Relaxed structures from a DFT study of these cases:
- the reaction O-H* + HfCl4 → O-HfCl3* + HCl on amorphous TiO2 with 4.1 OH per nm²
- the reaction HfCl4 → HfCl3* + Cl* on amorphous TiO2 with 4.1 OH per nm²
- HfCl4 adsorbed on amorphous TiO2 with 4.1 OH per nm²

They can include metastable forms and reference structures, such as a clean host or a free molecule. Learned potentials proposed many of the starting structures, and made any amorphous part.

A slab (Cl3H5HfO75Ti36), relaxed in r2SCAN+rVV10 with the first 47 atoms held:
120
Lattice="13 0 0 -6.5 11.2583 0 0 0 30" pbc="T T F"
O 7.145 3.862 6
O -3.152 5.491 6.403
O 4.19 3.112 6.476
O 3.922 0.177 6.751
Ti 8.773 4.061 6.781
O -2.293 8.465 6.923
O 9.6 2.466 7.042
Ti 5.65 3.967 7.07
Ti -2.344 6.75 7.476
Ti 3.905 1.723 7.724
O 5.365 5.664 7.66
Ti -2.189 10.043 7.885
O -0.652 6.258 7.987
Ti 9.406 1.253 8.396
O 8.118 4.448 8.43
O 4.618 8.38 8.356
O 4.009 11.092 8.418
O 5.609 2.754 8.466
O 7.615 0.843 8.588
O 2.293 1.978 8.579
O -0.467 9.516 8.633
O -3.709 9.711 8.83
Ti 5.281 6.845 9.042
O 4.681 0.531 9.054
O -3.212 6.684 9.059
O 7.301 7.459 9.077
O 1.489 4.777 9.332
O 6.505 10.214 9.358
Ti 4.756 9.804 9.48
Ti 6.247 1.338 9.596
Ti 8.244 5.801 9.605
Ti 0.102 5.889 9.558
Ti -5.104 9.102 9.731
O 9.808 2.031 9.946
O 3.756 6.204 9.909
Ti 1.299 1.832 10.098
Ti 0.307 9.35 10.187
O 2.165 9.78 10.227
O -0.526 1.768 10.281
O 6.402 5.481 10.282
O 0.693 7.411 10.531
Ti 2.87 4.807 10.566
O -1.097 5.112 10.661
O 4.293 3.589 10.766
O 5.373 8.192 10.752
O -0.17 11.157 10.923
O 1.778 0.325 10.963
O 6.784 2.576 11.078
Ti 10.991 1.425 11.195
O 8.911 5.05 11.158
O 1.798 3.084 11.331
O -1.363 8.972 11.317
O 4.389 10.731 11.259
Ti 5.801 4.264 11.449
O -4.42 8.742 11.434
Ti -2.443 4.95 11.837
Ti 2.676 10.112 11.952
O 1.986 5.476 12.11
O 8.789 0.72 12.169
O 10.701 3.065 12.15
Ti 1.512 7.267 12.317
Ti -2.864 8.588 12.3
O 4.69 5.615 12.367
Ti 5.069 7.53 12.368
O 3.133 8.15 12.381
O 0.944 9.382 12.423
O -2.445 6.775 12.527
Ti 2.192 0.124 12.734
Ti 7.476 1.838 12.671
Ti -0.721 10.409 12.658
O -2.679 10.558 12.768
O 6.799 7.014 12.999
O 11.934 1.196 13.07
Ti 1.883 3.457 13.205
O 6.311 3.917 13.327
O 5.497 9.039 13.424
O 6.274 0.748 13.467
O 2.274 1.694 13.536
O -5.541 10.394 13.646
O -2.2 4.773 13.804
O 0.571 6.969 13.823
Ti -1.444 3.013 13.876
Ti 5.466 10.846 13.929
O 0.283 3.582 13.973
O -3.75 8.206 14.043
Ti 7.33 8.399 13.993
O 3.53 10.534 14.044
O 8.364 2.627 14.128
O -1.041 9.22 14.129
Ti 4.767 5.001 14.196
O 3.243 4.088 14.252
Ti -2.958 6.448 14.385
O 4.389 6.753 14.664
O 8.501 5.661 14.894
H 7.129 0.394 15.012
Ti 7.465 4.19 15.023
Ti -0.085 8.08 15.106
O 10.78 2.391 15.349
O 1.432 9.019 15.454
O 7.887 0.404 15.625
O -1.71 6.891 15.643
O 5.881 4.721 15.681
O 6.739 8.174 15.676
Ti 2.803 10.152 15.673
O 5.809 11.162 15.682
Ti 9.057 1.941 15.813
Ti 5.045 7.6 16.156
H 6.323 10.497 16.163
O 8.182 3.304 16.519
O 4.009 9.035 16.474
O 9.846 0.43 16.872
H 10.815 0.45 16.933
O -0.19 7.933 17.146
H 5.437 5.708 17.592
O 5.039 6.589 17.636
Cl -1.425 4.394 17.711
H 0.453 8.334 17.737
Hf -1.724 6.699 17.754
Cl -3.963 7.33 17.866
Cl -1.031 7.21 19.944
